Relaxed crystal structures

Y2Te4O11 (C2/c), relaxed in HSE06:
{"group": "C2/c", "cell": {"a": 12.379, "b": 5.127, "c": 16.257, "beta": 104.55}, "sites": [["Y", "8f", 0.1189, 0.2522, 0.0375], ["Te", "8f", 0.1194, 0.2154, 0.6967], ["Te", "8f", 0.1313, 0.2181, 0.3764], ["O", "4e", 0, 0.6609, 0.25], ["O", "8f", 0.0238, 0.0767, 0.5967], ["O", "8f", 0.0709, 0.3922, 0.455], ["O", "8f", 0.1452, 0.4514, 0.1653], ["O", "8f", 0.2075, 0.0438, 0.9479], ["O", "8f", 0.2451, 0.0655, 0.6247]]}

Na2TeO3 (P21/c), relaxed in HSE06:
{"group": "P2_1/c", "cell": {"a": 4.961, "b": 10.31, "c": 6.884, "beta": 91.75}, "sites": [["Na", "4e", 0.2443, 0.2494, 0.3997], ["Na", "4e", 0.2555, 0.5857, 0.8605], ["Te", "4e", 0.2369, 0.5832, 0.3335], ["O", "4e", 0.1377, 0.0959, 0.1492], ["O", "4e", 0.2518, 0.0605, 0.6682], ["O", "4e", 0.2731, 0.7151, 0.1481]]}

MoTe2O7 (P21/c), relaxed in HSE06:
{"group": "P2_1/c", "cell": {"a": 4.418, "b": 9.046, "c": 15.85, "beta": 96.67}, "sites": [["Mo", "4e", 0.1253, 0.1319, 0.067], ["Te", "4e", 0.1712, 0.5247, 0.7773], ["Te", "4e", 0.2859, 0.7124, 0.1132], ["O", "4e", 0.034, 0.5997, 0.5509], ["O", "4e", 0.0301, 0.1859, 0.5614], ["O", "4e", 0.0656, 0.1005, 0.1835], ["O", "4e", 0.0966, 0.1557, 0.3554], ["O", "4e", 0.4047, 0.6551, 0.7002], ["O", "4e", 0.4258, 0.5389, 0.1899], ["O", "4e", 0.4928, 0.627, 0.4331]]}

Mg2TeO5 (C2/c), relaxed in HSE06:
{"group": "C2/c", "cell": {"a": 10.369, "b": 5.151, "c": 7.162, "beta": 112.4}, "sites": [["Mg", "8f", 0.136, 0.4829, 0.2356], ["Te", "4a", 0, 0, 0], ["O", "4e", 0, 0.8226, 0.25], ["O", "8f", 0.0768, 0.3178, 0.4566], ["O", "8f", 0.1771, 0.1391, 0.1423]]}

Mg2TeO5 (Cmcm), relaxed in HSE06:
{"group": "Cmcm", "cell": {"a": 3.856, "b": 10.177, "c": 9.899}, "sites": [["Te", "4c", 0, 0.1799, 0.25], ["Mg", "8f", 0, 0.1374, 0.567], ["O", "4c", 0, 0.7221, 0.25], ["O", "8f", 0, 0.0519, 0.117], ["O", "8f", 0, 0.3033, 0.1026]]}
